Relaxed structures: Fm-3m PbTe(110) on I4/mmm RbAgO(101)

4 cells of PbTe(110) on 2 of RbAgO(101), with [1-1-2] along [1-1-1]; the film is strained by +0.6% and −4.8% in the plane and +2.0% along its normal. The learned potential PET-MAD placed the film on the substrate, for up to three pairs of terminations. DFT then relaxed up to 6 Å on each side of the interface, with the rest of the substrate held and the rest of the film rigid, and the same atoms of each slab alone.

The interface (32 Ag, 32 O, 40 Pb, 32 Rb and 40 Te atoms), relaxed in r2SCAN+rVV10:
176
Lattice="7.6112 0 0 2.1687 15.067 0 0 0 57.6" pbc="T T F"
Rb 5.348 2.73 7.198
Rb 6.432 10.263 7.198
O 5.785 4.985 8.288
O 6.87 12.518 8.288
Rb 1.988 1.783 8.843
Ag 5.737 6.931 8.842
Rb 3.072 9.316 8.843
Ag 6.821 14.464 8.842
Ag 7.664 4.673 8.988
Ag 8.748 12.207 8.988
O 4.638 1.367 9.485
O 5.723 8.901 9.485
O 1.921 4.353 9.745
O 3.005 11.887 9.745
Ag 6.516 1.05 10.292
Ag 7.6 8.583 10.292
Ag 1.91 6.304 10.381
Ag 2.994 13.837 10.381
Rb 4.491 3.999 10.589
Rb 5.575 11.532 10.589
O 0.786 0.716 11.061
O 1.871 8.25 11.061
Rb 3.399 0.487 12.099
Rb 4.483 8.021 12.099
Rb 0.936 3.291 12.171
Rb 2.02 10.825 12.171
O 3.527 3.056 13.169
O 4.612 10.589 13.169
Rb 8.551 7.409 13.685
Rb 9.636 14.942 13.685
Ag 5.422 2.774 13.889
Ag 3.518 4.971 13.889
Ag 6.506 10.308 13.889
Ag 4.603 12.505 13.889
O 7.316 2.511 14.614
O 3.527 6.884 14.614
O 8.4 10.044 14.614
O 4.612 14.417 14.614
Ag 7.325 4.423 15.34
Ag 5.422 6.62 15.34
Ag 8.409 11.957 15.34
Ag 6.506 14.154 15.34
Rb 2.292 1.986 15.543
Rb 3.377 9.519 15.543
O 7.316 6.338 16.059
O 8.4 13.872 16.059
Rb 6.383 1.397 17.103
Rb 2.292 6.118 17.103
Rb 7.467 8.931 17.103
Rb 3.377 13.652 17.103
O 1.359 1.177 18.147
O 2.443 8.711 18.147
Rb 6.383 5.53 18.663
Rb 7.467 13.063 18.663
Ag 3.253 0.895 18.866
Ag 1.35 3.092 18.866
Ag 4.337 8.429 18.866
Ag 2.434 10.626 18.866
O 5.147 0.632 19.592
O 1.359 5.005 19.592
O 6.232 8.165 19.592
O 2.443 12.538 19.592
Ag 5.156 2.544 20.318
Ag 3.253 4.741 20.318
Ag 6.241 10.078 20.318
Ag 4.337 12.275 20.318
Rb 0.123 0.107 20.521
Rb 1.208 7.64 20.521
O 5.147 4.46 21.037
O 6.232 11.993 21.037
Rb 7.732 4.245 22.097
Rb 5.297 7.057 22.089
Rb 8.84 11.747 22.098
Rb 6.413 14.559 22.073
O 9.014 14.356 23.132
O 7.843 6.823 23.188
Rb 4.21 3.53 23.559
Rb 5.318 11.139 23.585
Ag 6.779 1.222 23.807
Ag 2.156 6.523 23.798
Ag 3.317 14.154 23.833
Ag 7.8 8.766 23.9
O 6.735 3.141 24.514
O 4.051 6.136 24.522
O 7.813 10.714 24.556
O 5.233 13.967 24.556
Ag 4.055 8.105 25.204
Ag 2.097 10.355 25.23
Rb 6.642 5.763 25.537
Rb 7.829 13.346 25.487
Ag 2.773 0.568 25.706
O 4.026 10.04 25.732
Ag 0.62 2.579 25.796
Rb 2.822 4.856 26.566
Rb 4.52 12.363 26.738
O 2.369 2.198 26.937
Pb 1.892 1.223 28.861
Te 6.84 2.992 29.072
Te 6.618 14.205 29.125
Te 1.668 6.732 29.255
Pb 6.681 8.608 29.32
Te 4.096 10.357 29.423
Pb 9.171 12.339 29.495
Pb 4.377 4.818 29.634
Pb 5.686 1.038 31.302
Pb 8.107 4.777 31.345
Te 3.035 2.863 31.439
Pb 5.33 12.377 31.404
Pb 2.875 8.539 31.518
Te 7.902 10.418 31.463
Te 5.559 6.755 31.551
Te 2.747 14.179 31.566
Pb 1.824 1.028 33.911
Te 6.852 2.912 33.911
Pb 4.269 4.795 33.911
Te 1.686 6.678 33.911
Pb 6.714 8.562 33.911
Te 4.131 10.445 33.911
Pb 9.159 12.328 33.911
Te 6.576 14.212 33.911
Pb 5.629 1.028 36.258
Te 3.046 2.912 36.258
Pb 8.074 4.795 36.258
Te 5.491 6.678 36.258
Pb 2.908 8.562 36.258
Te 7.936 10.445 36.258
Pb 5.353 12.328 36.258
Te 2.77 14.212 36.258
Pb 1.824 1.028 38.605
Te 6.852 2.912 38.605
Pb 4.269 4.795 38.605
Te 1.686 6.678 38.605
Pb 6.714 8.562 38.605
Te 4.131 10.445 38.605
Pb 9.159 12.328 38.605
Te 6.576 14.212 38.605
Pb 5.629 1.028 40.952
Te 3.046 2.912 40.952
Pb 8.074 4.795 40.952
Te 5.491 6.678 40.952
Pb 2.908 8.562 40.952
Te 7.936 10.445 40.952
Pb 5.353 12.328 40.952
Te 2.77 14.212 40.952
Pb 1.824 1.028 43.298
Te 6.852 2.912 43.298
Pb 4.269 4.795 43.298
Te 1.686 6.678 43.298
Pb 6.714 8.562 43.298
Te 4.131 10.445 43.298
Pb 9.159 12.328 43.298
Te 6.576 14.212 43.298
Pb 5.629 1.028 45.645
Te 3.046 2.912 45.645
Pb 8.074 4.795 45.645
Te 5.491 6.678 45.645
Pb 2.908 8.562 45.645
Te 7.936 10.445 45.645
Pb 5.353 12.328 45.645
Te 2.77 14.212 45.645
Te 6.853 2.908 48.104
Te 1.687 6.675 48.104
Te 4.132 10.441 48.104
Te 6.577 14.208 48.104
Pb 1.828 1.029 48.228
Pb 4.273 4.795 48.228
Pb 6.718 8.562 48.228
Pb 9.163 12.329 48.228
Pb 5.637 1.023 50.208
Pb 8.082 4.79 50.208
Pb 2.915 8.557 50.208
Pb 5.36 12.323 50.208
Te 3.047 2.911 50.374
Te 5.492 6.678 50.374
Te 7.937 10.445 50.374
Te 2.77 14.212 50.374

The strained slab of Fm-3m PbTe(110) alone (40 Pb and 40 Te atoms), relaxed in r2SCAN+rVV10:
80
Lattice="7.6112 0 0 2.1687 15.067 0 0 0 34.56" pbc="T T F"
Te 6.855 2.922 6.691
Te 1.689 6.689 6.691
Te 4.135 10.455 6.692
Te 6.579 14.222 6.692
Pb 1.904 0.96 6.906
Pb 4.349 4.727 6.907
Pb 6.794 8.494 6.906
Pb 9.24 12.26 6.907
Pb 5.643 1.029 8.838
Pb 8.088 4.796 8.838
Pb 2.921 8.562 8.837
Pb 5.366 12.33 8.838
Te 3.037 2.909 8.988
Te 5.483 6.676 8.988
Te 7.927 10.443 8.989
Te 2.761 14.21 8.989
Pb 1.83 1.025 11.412
Te 6.858 2.908 11.412
Pb 4.275 4.791 11.412
Te 1.692 6.675 11.412
Pb 6.72 8.558 11.412
Te 4.137 10.441 11.412
Pb 9.165 12.325 11.412
Te 6.582 14.208 11.412
Pb 5.635 1.025 13.759
Te 3.052 2.908 13.759
Pb 8.08 4.791 13.759
Te 5.497 6.675 13.759
Pb 2.914 8.558 13.759
Te 7.942 10.441 13.759
Pb 5.359 12.325 13.759
Te 2.776 14.208 13.759
Pb 1.83 1.025 16.106
Te 6.858 2.908 16.106
Pb 4.275 4.791 16.106
Te 1.692 6.675 16.106
Pb 6.72 8.558 16.106
Te 4.137 10.441 16.106
Pb 9.165 12.325 16.106
Te 6.582 14.208 16.106
Pb 5.635 1.025 18.453
Te 3.052 2.908 18.453
Pb 8.08 4.791 18.453
Te 5.497 6.675 18.453
Pb 2.914 8.558 18.453
Te 7.942 10.441 18.453
Pb 5.359 12.325 18.453
Te 2.776 14.208 18.453
Pb 1.83 1.025 20.8
Te 6.858 2.908 20.8
Pb 4.275 4.791 20.8
Te 1.692 6.675 20.8
Pb 6.72 8.558 20.8
Te 4.137 10.441 20.8
Pb 9.165 12.325 20.8
Te 6.582 14.208 20.8
Pb 5.635 1.025 23.147
Te 3.052 2.908 23.147
Pb 8.08 4.791 23.147
Te 5.497 6.675 23.147
Pb 2.914 8.558 23.147
Te 7.942 10.441 23.147
Pb 5.359 12.325 23.147
Te 2.776 14.208 23.147
Te 6.859 2.904 25.605
Te 1.693 6.671 25.605
Te 4.138 10.438 25.605
Te 6.583 14.205 25.605
Pb 1.834 1.025 25.729
Pb 4.279 4.792 25.729
Pb 6.724 8.559 25.729
Pb 9.169 12.325 25.729
Pb 5.643 1.02 27.709
Pb 8.088 4.787 27.709
Pb 2.921 8.553 27.709
Pb 5.366 12.32 27.709
Te 3.053 2.908 27.875
Te 5.498 6.675 27.875
Te 7.943 10.441 27.875
Te 2.776 14.208 27.875
